Relaxed structures: Ia-3 Gd2O3(110) on I-42d CuBS2(101)

1 cell of Gd2O3(110) on 3 of CuBS2(101), with [1-1-1] along [1-3-1]; the film is strained by −1.5% and −4.0% in the plane and +2.5% along its normal. The learned potential PET-MAD placed the film on the substrate, for up to three pairs of terminations. DFT then relaxed up to 6 Å on each side of the interface, with the rest of the substrate held and the rest of the film rigid, and the same atoms of each slab alone.

The strained slab of Ia-3 Gd2O3(110) alone (40 Gd and 60 O atoms), relaxed in r2SCAN+rVV10:
100
Lattice="7.4615 5.1469 0 -7.4615 5.1469 0 0 0 30.72" pbc="T T F"
O 1.698 1.929 6.423
O -1.827 2.172 6.484
Gd 3.956 5.874 6.566
O -2.092 6.569 6.645
O 1.941 4.971 6.694
Gd -0.053 0.664 6.768
Gd -0.062 5.903 6.842
O -5.87 4.272 6.97
Gd -4.099 5.783 6.983
O 5.491 4.532 7.079
Gd 1.602 3.278 8.197
O -0.349 4.514 8.473
O 3.582 6.752 8.501
O 0.115 7.248 8.499
Gd -1.929 2.912 8.596
Gd -1.989 8.049 8.565
O 0.025 1.624 8.744
O -4.055 7.212 8.738
O -3.516 4.467 8.763
Gd 2.013 8.399 8.886
O 5.455 4.453 10.249
O 1.94 4.258 10.32
Gd 0.146 5.761 10.342
O -5.831 4.777 10.505
Gd -3.822 5.806 10.58
Gd 3.654 5.787 10.581
O -1.809 6.806 10.64
Gd -0.307 0.673 10.813
O -2.087 2.182 10.78
O 1.83 7.111 10.896
Gd -2.183 8.363 12.262
O -3.59 4.345 12.364
O -0.161 4.839 12.378
O -4.116 7.119 12.427
Gd 1.783 3.565 12.514
Gd 1.785 8.681 12.516
O 0.22 1.966 12.605
O 3.724 4.827 12.651
O -0.302 9.477 12.669
Gd -1.716 3.223 12.767
O 1.713 7.122 14.138
Gd -3.593 5.817 14.211
O -1.816 7.31 14.236
O -2.096 1.66 14.373
Gd -0.088 0.647 14.457
O -5.537 4.785 14.543
Gd -0.087 5.797 14.456
O 1.642 4.282 14.676
Gd 3.419 5.776 14.703
O -1.884 4.47 14.774
Gd 1.544 8.368 16.146
O 0.128 2.114 16.245
O -3.899 6.766 16.263
O -0.395 9.623 16.31
Gd -1.958 2.913 16.396
Gd -1.957 8.027 16.399
O 3.943 4.473 16.488
O -0.012 6.751 16.536
O 3.418 7.25 16.549
Gd 2.008 3.232 16.652
O -2.027 4.463 18.022
Gd 0.139 0.634 18.089
O -5.54 4.28 18.115
O 1.636 4.791 18.261
Gd -3.819 5.796 18.339
Gd 3.644 5.8 18.34
O -1.808 1.657 18.42
Gd -0.315 5.81 18.588
O -2.096 7.311 18.564
O 1.852 1.982 18.655
Gd -2.185 3.24 19.986
O 3.867 4.326 20.068
O 3.326 7.131 20.138
O -0.183 9.961 20.085
Gd 1.761 3.546 20.231
Gd 1.782 8.715 20.223
O 0.223 7.135 20.322
O -0.313 4.355 20.382
O -3.731 4.859 20.404
Gd -1.708 8.364 20.453
O 1.669 1.97 21.846
O -1.811 2.11 21.871
Gd 3.848 5.787 21.881
O -2.083 6.814 22.092
Gd -0.092 0.623 22.173
O 1.923 4.774 22.192
Gd -0.054 5.795 22.223
O -5.821 4.266 22.36
O 5.562 4.452 22.466
Gd -4.035 5.789 22.488
Gd 1.457 3.143 23.72
O -0.415 4.346 23.761
O 3.552 6.759 23.84
Gd -1.937 2.851 23.925
O 0.104 7.374 23.936
Gd -1.964 8.031 23.883
O -0.079 1.582 24.147
O -3.58 4.378 24.083
O -4.01 7.491 24.123
Gd 2.108 8.255 24.122

The interface (30 B, 30 Cu, 40 Gd, 60 O and 60 S atoms), relaxed in r2SCAN+rVV10:
220
Lattice="7.4615 5.1469 0 -7.4615 5.1469 0 0 0 53.76" pbc="T T F"
S -3.763 3.147 6.908
S 1.211 3.147 6.908
S -1.276 8.294 6.908
S -1.509 1.064 7.537
S -3.996 6.211 7.537
S 0.979 6.211 7.537
B -4.706 4.503 7.725
B 0.268 4.503 7.725
B 5.242 4.503 7.725
B -2.511 2.561 8.213
B 2.464 2.561 8.213
B -0.024 7.708 8.213
S -1.321 4.152 8.555
S 3.653 4.152 8.555
S 1.166 9.299 8.555
Cu -0.063 0.728 9.283
Cu -2.55 5.875 9.283
Cu 2.424 5.875 9.283
S 1.515 2.241 9.871
S -0.972 7.388 9.871
S 4.003 7.388 9.871
Cu -4.967 3.855 10.365
Cu 0.007 3.855 10.365
Cu 4.981 3.855 10.365
S -3.734 5.572 11.178
S 1.241 5.572 11.178
S 6.215 5.572 11.178
B -2.49 1.873 11.497
B 2.484 1.873 11.497
B -0.003 7.02 11.497
S -1.506 3.468 12.032
S 3.468 3.468 12.032
S 0.981 8.615 12.032
B -2.487 5.055 12.577
B 2.487 5.055 12.577
B 0 10.202 12.577
S 1.244 1.368 12.891
S -1.244 6.515 12.891
S 3.731 6.515 12.891
Cu 0 3.083 13.665
Cu -2.487 8.229 13.665
Cu 2.487 8.229 13.665
S -3.468 4.67 14.21
S 1.506 4.67 14.21
S 6.481 4.67 14.21
Cu -4.974 6.257 14.754
Cu 0 6.257 14.754
Cu 4.974 6.257 14.754
S -1.244 2.824 15.529
S 3.731 2.824 15.529
S 1.244 7.971 15.529
B -2.487 4.284 15.843
B 2.487 4.284 15.843
B 0 9.431 15.843
S 0.981 0.725 16.387
S -1.507 5.872 16.387
S 3.468 5.872 16.387
B 0 2.312 16.932
B -2.487 7.459 16.932
B 2.487 7.459 16.932
S -3.731 3.772 17.246
S 1.244 3.772 17.246
S -1.244 8.919 17.246
Cu -4.974 5.486 18.02
Cu 0 5.486 18.02
Cu 4.974 5.486 18.02
S -0.981 1.927 18.565
S -3.468 7.074 18.565
S 1.507 7.074 18.565
Cu -2.487 3.514 19.109
Cu 2.487 3.514 19.109
Cu 0 8.661 19.109
S -6.218 5.228 19.884
S -1.244 5.228 19.884
S 3.731 5.228 19.884
B 0 1.541 20.198
B -2.487 6.688 20.198
B 2.487 6.688 20.198
S -3.994 3.128 20.742
S 0.981 3.128 20.742
S -1.506 8.275 20.742
B -4.974 4.716 21.287
B 0 4.716 21.287
B 4.974 4.716 21.287
S -1.244 1.029 21.601
S -3.731 6.176 21.601
S 1.244 6.176 21.601
Cu -2.487 2.743 22.375
Cu 2.487 2.743 22.375
Cu 0 7.89 22.375
S -5.974 4.332 22.912
S -1.007 4.343 22.914
S 4.006 4.333 22.947
Cu -0.092 0.715 23.514
Cu -2.541 5.899 23.503
Cu 2.449 5.876 23.492
S 1.179 2.471 24.134
S -1.252 7.622 24.183
S 3.721 7.607 24.19
B -5.005 3.907 24.538
B -0.032 3.908 24.537
B 4.997 3.92 24.59
S -4.082 5.513 25.098
S 0.933 5.497 25.112
S 5.984 5.463 25.255
B -2.554 1.947 25.635
B 2.335 1.97 25.555
B -0.062 7.125 25.603
S 1.21 8.582 25.94
S 3.702 3.341 25.955
S -1.274 3.41 25.959
Cu -2.279 5.372 26.304
Cu 2.675 5.246 26.371
S 1.447 1.642 27.146
Cu -0.081 10.196 27.133
S -0.85 6.843 27.277
S 3.995 6.788 27.265
Cu -4.857 3.427 27.668
Cu 0.029 3.122 27.845
Cu -2.967 7.569 27.82
O -0.165 9.91 29.174
O -4.199 4.133 29.288
Gd 1.24 5.796 29.263
O -0.168 4.061 29.458
Gd -2.162 5.271 29.458
Gd 5.221 5.5 29.474
O -3.634 6.965 29.53
O 3.146 4.781 29.7
Gd -5.653 5.815 29.676
O -0.646 6.66 30.081
O -2.19 1.907 30.981
O 1.769 6.871 31.145
Gd -0.094 8.403 31.137
O 1.452 2.211 31.279
Gd 3.452 3.225 31.292
Gd -4.042 3.209 31.378
O 5.437 4.306 31.402
Gd -0.476 3.237 31.619
O -5.789 4.609 31.645
O -2.318 4.676 31.597
Gd 5.085 5.803 33.055
O -3.784 6.943 33.149
O 3.15 4.557 33.205
O -0.362 7.475 33.182
Gd -5.85 6.133 33.305
Gd 1.591 6.158 33.298
O -0.488 1.797 33.437
O 0.035 4.566 33.376
O 3.565 7.422 33.444
Gd -1.906 5.827 33.529
O -5.932 4.576 34.923
Gd 3.684 3.27 34.995
O 5.462 4.763 35.021
Gd -0.271 3.248 35.242
O -2.28 4.26 35.158
Gd -0.27 8.397 35.241
O 1.74 2.239 35.328
Gd -4.226 3.229 35.488
O 1.459 6.883 35.461
O -2.067 7.07 35.559
Gd -6.102 5.822 36.931
O 3.379 4.22 37.048
O -0.056 4.714 37.03
O -0.578 1.929 37.095
Gd -2.142 5.514 37.181
Gd 5.321 5.48 37.184
O -4.227 4.704 37.334
O 3.759 7.074 37.273
O -0.196 9.352 37.321
Gd 1.824 5.832 37.437
O -2.21 7.063 38.807
O 1.737 1.734 38.9
Gd -0.045 3.235 38.874
O 1.453 7.391 39.046
Gd 3.458 3.249 39.124
Gd -4.001 3.253 39.124
O -1.991 4.258 39.205
O 5.182 4.765 39.349
O 1.668 4.583 39.44
Gd -0.499 8.41 39.373
Gd -2.367 5.817 40.812
O -0.345 2.292 40.927
O 3.687 6.945 40.914
O -4.3 4.573 40.977
Gd 1.601 6.134 41.066
Gd -5.862 6.165 41.065
O -0.486 6.931 41.219
O -3.921 7.428 41.201
O 0.036 9.714 41.154
Gd 5.562 5.823 41.317
O 1.54 4.574 42.633
Gd -3.765 3.265 42.722
O -1.989 4.751 42.735
Gd -0.273 3.248 42.948
O 5.184 4.244 42.89
O 1.75 7.397 43.024
Gd -0.263 8.4 42.95
O 1.444 1.751 43.209
Gd 3.225 3.235 43.178
O -2.055 1.899 43.286
Gd 1.364 5.863 44.621
O -4.089 4.261 44.721
O -0.565 7.064 44.731
O -0.025 9.847 44.739
Gd -2.143 5.522 44.89
Gd 5.36 5.485 44.936
O -0.202 4.23 44.976
O 3.25 4.718 44.999
O -3.727 7.1 44.996
Gd -5.673 5.885 45.269
O -2.163 1.948 46.405
O 1.778 6.94 46.461
Gd 0.038 8.414 46.463
Gd 3.447 3.335 46.603
Gd -4.031 3.282 46.662
O 1.44 2.457 46.751
Gd -0.606 3.28 46.844
O 5.466 3.967 46.788
O -5.765 4.544 47.009
O -2.234 4.722 46.956

The strained slab of Ia-3 Gd2O3(110) alone (40 Gd and 60 O atoms), relaxed in r2SCAN+rVV10:
100
Lattice="7.4615 5.1469 0 -7.4615 5.1469 0 0 0 30.72" pbc="T T F"
O -4.037 4.148 6.432
Gd 1.289 5.734 6.419
O -0.088 10.05 6.444
O -0.523 6.989 6.479
Gd -2.15 5.429 6.631
O -0.134 4.205 6.743
O 3.284 4.814 6.658
Gd 5.338 5.534 6.695
O -3.664 6.952 6.833
Gd -5.565 5.753 6.872
Gd -0.076 8.379 8.122
O -2.168 1.925 8.175
O 1.716 6.83 8.26
O 1.448 2.204 8.436
Gd 3.419 3.266 8.403
Gd -4.003 3.223 8.46
O 5.454 4.315 8.515
O -2.283 4.753 8.728
Gd -0.459 3.267 8.767
O -5.78 4.572 8.77
Gd 5.09 5.817 10.209
O -3.788 6.976 10.28
O -0.383 7.485 10.261
O 3.148 4.592 10.354
Gd -5.85 6.137 10.438
Gd 1.584 6.187 10.444
O 0.038 4.59 10.537
O -0.481 1.795 10.606
O 3.566 7.44 10.573
Gd -1.917 5.849 10.685
Gd 3.68 3.279 12.135
O -5.937 4.585 12.062
O 5.457 4.772 12.16
O -2.284 4.269 12.297
Gd -0.276 3.257 12.381
Gd -0.275 8.406 12.38
O 1.736 2.248 12.467
Gd -4.23 3.238 12.627
O 1.454 6.892 12.6
O -2.072 7.079 12.698
Gd -6.106 5.831 14.07
O -0.583 1.938 14.234
O 3.375 4.229 14.187
O -0.06 4.723 14.169
Gd -2.146 5.523 14.32
Gd 5.317 5.489 14.323
O 3.755 7.083 14.412
O -4.231 4.713 14.473
O -0.201 9.361 14.46
Gd 1.82 5.841 14.576
O -2.215 7.072 15.946
O 1.733 1.742 16.039
Gd -0.049 3.244 16.013
O 1.448 7.4 16.185
Gd -4.006 3.262 16.264
Gd 3.454 3.258 16.263
O -1.996 4.266 16.344
O 5.177 4.774 16.488
Gd -0.503 8.419 16.512
O 1.664 4.592 16.579
Gd -2.371 5.826 17.951
O -0.349 2.301 18.067
O -4.304 4.582 18.116
O 3.683 6.954 18.053
Gd 1.597 6.143 18.205
Gd -5.867 6.174 18.203
O -3.925 7.436 18.34
O 0.031 9.723 18.294
O -0.491 6.94 18.358
Gd 5.557 5.832 18.456
O 1.536 4.582 19.773
Gd -3.77 3.274 19.861
O -1.994 4.76 19.874
O 5.18 4.252 20.029
Gd -0.278 3.256 20.087
Gd -0.267 8.409 20.089
O 1.745 7.406 20.163
O 1.44 1.76 20.348
Gd 3.221 3.244 20.317
O -2.059 1.908 20.425
Gd 1.359 5.872 21.76
O -4.093 4.27 21.86
O -0.57 7.073 21.87
O -0.029 9.856 21.878
Gd -2.148 5.531 22.029
O -0.207 4.239 22.115
O 3.245 4.727 22.138
Gd 5.356 5.494 22.075
O -3.732 7.109 22.135
Gd -5.677 5.894 22.409
O -2.167 1.957 23.544
O 1.774 6.949 23.6
Gd 0.034 8.423 23.602
Gd 3.443 3.344 23.742
Gd -4.035 3.291 23.801
O 1.435 2.466 23.89
O 5.461 3.976 23.928
Gd -0.61 3.289 23.983
O -5.769 4.553 24.148
O -2.238 4.731 24.095

The interface (30 B, 30 Cu, 40 Gd, 60 O and 60 S atoms), relaxed in r2SCAN+rVV10:
220
Lattice="7.4615 5.1469 0 -7.4615 5.1469 0 0 0 53.76" pbc="T T F"
S -3.763 3.147 6.932
S 1.211 3.147 6.932
S -1.276 8.294 6.932
S -1.509 1.064 7.561
S -3.996 6.211 7.561
S 0.979 6.211 7.561
B -4.706 4.503 7.749
B 0.268 4.503 7.749
B 5.242 4.503 7.749
B -2.511 2.561 8.237
B 2.464 2.561 8.237
B -0.024 7.708 8.237
S -1.321 4.152 8.579
S 3.653 4.152 8.579
S 1.166 9.299 8.579
Cu -0.063 0.728 9.307
Cu -2.55 5.875 9.307
Cu 2.424 5.875 9.307
S 1.515 2.241 9.894
S -0.972 7.388 9.894
S 4.003 7.388 9.894
Cu -4.967 3.855 10.388
Cu 0.007 3.855 10.388
Cu 4.981 3.855 10.388
S -3.734 5.572 11.202
S 1.241 5.572 11.202
S 6.215 5.572 11.202
B -2.49 1.873 11.52
B 2.484 1.873 11.52
B -0.003 7.02 11.52
S -1.506 3.468 12.056
S 3.468 3.468 12.056
S 0.981 8.615 12.056
B -2.487 5.055 12.6
B 2.487 5.055 12.6
B 0 10.202 12.6
S 1.244 1.368 12.914
S -1.244 6.515 12.914
S 3.731 6.515 12.914
Cu 0 3.083 13.689
Cu -2.487 8.229 13.689
Cu 2.487 8.229 13.689
S -3.468 4.67 14.233
S 1.506 4.67 14.233
S 6.481 4.67 14.233
Cu -4.974 6.257 14.778
Cu 0 6.257 14.778
Cu 4.974 6.257 14.778
S -1.244 2.824 15.552
S 3.731 2.824 15.552
S 1.244 7.971 15.552
B -2.487 4.284 15.866
B 2.487 4.284 15.866
B 0 9.431 15.866
S 0.981 0.725 16.411
S -1.507 5.872 16.411
S 3.468 5.872 16.411
B 0 2.312 16.955
B -2.487 7.459 16.955
B 2.487 7.459 16.955
S -3.731 3.772 17.269
S 1.244 3.772 17.269
S -1.244 8.919 17.269
Cu -4.974 5.486 18.044
Cu 0 5.486 18.044
Cu 4.974 5.486 18.044
S -0.981 1.927 18.588
S -3.468 7.074 18.588
S 1.507 7.074 18.588
Cu -2.487 3.514 19.133
Cu 2.487 3.514 19.133
Cu 0 8.661 19.133
S -6.218 5.228 19.907
S -1.244 5.228 19.907
S 3.731 5.228 19.907
B 0 1.541 20.221
B -2.487 6.688 20.221
B 2.487 6.688 20.221
S -3.994 3.128 20.766
S 0.981 3.128 20.766
S -1.506 8.275 20.766
B -4.974 4.716 21.31
B 0 4.716 21.31
B 4.974 4.716 21.31
S -1.244 1.029 21.624
S -3.731 6.176 21.624
S 1.244 6.176 21.624
Cu -2.487 2.743 22.399
Cu 2.487 2.743 22.399
Cu 0 7.89 22.399
S -5.974 4.327 22.938
S -1.004 4.35 22.933
S 4.01 4.335 22.977
Cu -0.09 0.699 23.526
Cu -2.541 5.906 23.532
Cu 2.434 5.872 23.525
S 1.165 2.461 24.142
S -1.237 7.619 24.217
S 3.711 7.608 24.197
B -5.015 3.904 24.577
B -0.035 3.91 24.557
B 5.035 3.929 24.605
S -4.087 5.509 25.131
S 0.936 5.494 25.163
S 6 5.459 25.273
B -2.538 1.946 25.617
B 2.316 1.954 25.551
B -0.06 7.13 25.67
S 3.669 3.334 25.942
S -1.266 3.4 25.952
S 1.216 8.587 26.006
Cu -2.29 5.339 26.345
Cu 2.696 5.254 26.439
S 1.448 1.643 27.184
S 4.023 6.841 27.239
Cu -0.127 10.195 27.227
S -0.945 6.872 27.286
Cu -4.747 3.524 27.692
Cu 0.087 3.106 27.938
Cu 3.665 2.907 28.073
O -4.101 4.46 29.222
O -0.581 4.172 29.292
Gd 1.132 5.779 29.323
O -0.321 10.057 29.289
Gd -2.258 5.747 29.549
Gd 5.099 5.736 29.612
Gd -5.797 5.809 29.774
O -3.909 7.329 29.765
O 3.045 6.607 29.909
O -0.421 6.845 30.274
Gd -3.977 3.192 31.176
O -1.991 1.927 31.314
O 4.959 4.338 31.308
O 1.486 4.764 31.311
Gd -0.426 8.669 31.435
Gd -0.429 3.534 31.466
O 1.148 1.951 31.558
O -5.831 4.378 31.562
O -2.398 4.822 31.571
Gd 3.067 3.221 31.73
O -0.383 7.164 33.137
Gd 4.939 5.824 33.162
O 3.15 7.342 33.187
O -4.018 6.816 33.333
Gd -6.027 5.789 33.415
Gd 1.417 5.823 33.366
O 6.882 4.79 33.474
O -0.287 4.276 33.621
O 3.236 4.478 33.707
Gd -2.074 5.783 33.652
Gd -0.201 8.376 35.097
O -2.223 1.607 35.212
O 1.206 2.101 35.198
Gd -4.167 2.881 35.349
O -5.729 4.473 35.261
Gd 3.293 2.912 35.351
O -2.603 4.479 35.439
O 1.353 6.765 35.486
O -2.082 7.262 35.504
Gd -0.668 3.223 35.602
O 3.365 4.47 36.972
Gd -6.252 5.776 37.045
O -0.568 9.43 37.071
O -0.288 4.786 37.207
Gd -2.296 5.798 37.291
Gd 5.164 5.796 37.291
O -4.308 6.807 37.377
Gd 1.658 5.817 37.537
O 3.435 7.31 37.511
O -0.5 1.976 37.609
Gd 3.534 3.224 38.98
O -2.512 4.332 39.079
O -5.947 4.826 39.098
O -1.989 7.117 39.144
Gd -0.425 3.532 39.23
Gd -0.427 8.713 39.233
O 1.135 7.119 39.323
O 1.66 4.342 39.383
O 5.09 4.841 39.37
Gd -4.392 3.214 39.486
O -0.357 1.983 40.856
Gd -2.523 5.811 40.923
O -4.305 7.312 40.95
O 3.441 6.802 41.095
Gd -6.026 5.797 41.173
Gd 1.434 5.793 41.174
O -0.576 4.788 41.255
Gd 5.393 5.782 41.423
O -0.288 9.428 41.398
O -4.236 4.463 41.49
Gd -0.199 3.205 42.821
O -2.201 6.779 42.919
O 1.211 7.266 42.903
O 1.752 4.461 42.973
Gd -4.145 2.9 43.066
Gd 3.295 2.878 43.057
O 1.347 1.586 43.238
O -2.071 2.09 43.216
O 4.855 4.457 43.157
Gd -0.676 8.375 43.288
O -0.573 4.335 44.705
O -4.053 4.475 44.68
Gd 1.23 5.805 44.715
O -0.301 9.926 44.926
Gd -2.292 5.823 45.007
O 3.155 6.818 45.026
Gd 5.131 5.798 45.057
O -4.024 7.327 45.194
Gd -5.811 5.803 45.323
O -0.485 7.14 45.3
O -1.969 2.1 46.595
Gd -3.841 3.302 46.554
O 1.526 4.833 46.675
Gd -0.42 8.708 46.718
Gd -0.447 3.594 46.76
O 4.974 4.219 46.771
O 1.196 2.068 46.917
Gd 2.97 3.338 46.956
O -5.835 4.101 46.957
O -2.305 4.864 46.982
